Relaxed structures: Pm-3m BaMoO3(110) on F-43m ZnSe(110)

1 cell of BaMoO3(110) on 1 of ZnSe(110), with [001] along [1-10]; the film is strained by −1.0% and −1.0% in the plane and +0.9% along its normal. The learned potential PET-MAD placed the film on the substrate, for up to three pairs of terminations. DFT then relaxed up to 6 Å on each side of the interface, with the rest of the substrate held and the rest of the film rigid, and the same atoms of each slab alone.

The interface (5 Ba, 5 Mo, 15 O, 10 Se and 10 Zn atoms), relaxed in r2SCAN+rVV10:
45
Lattice="3.9914 0 0 0 5.6447 0 0 0 48" pbc="T T F"
Se 3.988 4.357 7.217
Zn 1.991 3.236 7.849
Zn 0.001 5.633 9.285
Se 1.995 1.408 9.387
Se 0.001 4.252 11.341
Zn 1.997 2.833 11.385
Zn 0 0 13.355
Se 1.996 1.411 13.355
Zn 1.996 2.822 15.351
Se 0 4.234 15.351
Zn 0 0 17.346
Se 1.996 1.411 17.346
Zn 1.996 2.822 19.342
Se 0 4.234 19.342
Zn 0.013 0.016 21.321
Se 2.008 1.417 21.346
Se 0.004 4.217 23.29
Zn 1.987 2.825 23.358
Zn 0.204 5.643 25.217
Se 2.15 1.466 25.37
O 1.056 4.605 26.709
Ba 3.195 3.274 27.856
Mo 1.267 0.391 28.004
O 3.227 0.435 28.057
O 1.237 1.866 29.366
O 1.221 4.702 29.475
Ba 3.227 0.403 30.845
Mo 1.221 3.208 30.813
O 3.221 3.227 30.823
O 1.228 1.821 32.267
O 1.228 4.648 32.302
Mo 1.229 0.446 33.711
O 3.225 0.446 33.71
Ba 3.225 3.269 33.712
O 1.231 1.855 35.149
O 1.227 4.683 35.15
Ba 3.222 0.467 36.578
Mo 1.228 3.264 36.592
O 3.224 3.267 36.606
O 1.232 4.747 37.938
O 1.226 1.895 38.066
O 3.222 0.429 39.437
Mo 1.224 0.266 39.481
Ba 3.221 3.187 39.543
O 1.229 4.713 40.789

The strained slab of Pm-3m BaMoO3(110) alone (5 Ba, 5 Mo and 15 O atoms), relaxed in r2SCAN+rVV10:
25
Lattice="3.9914 0 0 0 5.6447 0 0 0 28" pbc="T T F"
O 1.248 4.643 6.968
Ba 3.243 3.175 8.114
Mo 1.248 0.262 8.243
O 3.244 0.388 8.254
O 1.248 1.846 9.625
O 1.248 4.722 9.825
Ba 3.244 0.398 11.125
Mo 1.248 3.192 11.095
O 3.244 3.208 11.093
O 1.248 1.803 12.54
O 1.248 4.626 12.595
Mo 1.248 0.423 13.995
O 3.244 0.423 13.994
Ba 3.244 3.245 13.996
O 1.25 1.831 15.433
O 1.246 4.659 15.434
Ba 3.24 0.443 16.862
Mo 1.247 3.241 16.876
O 3.243 3.243 16.89
O 1.251 4.723 18.222
O 1.245 1.871 18.35
O 3.24 0.405 19.721
Mo 1.243 0.242 19.765
Ba 3.239 3.163 19.828
O 1.248 4.69 21.073
